Relaxed crystal structures

Ba4O3 (R-3m), relaxed in rev-vdW-DF2:
{"group": "R-3m", "cell": {"a": 3.926, "c": 40.45}, "sites": [["Ba", "6c", 0, 0, 0.1146], ["Ba", "6c", 0, 0, 0.3714], ["O", "3a", 0, 0, 0], ["O", "6c", 0, 0, 0.2513]]}
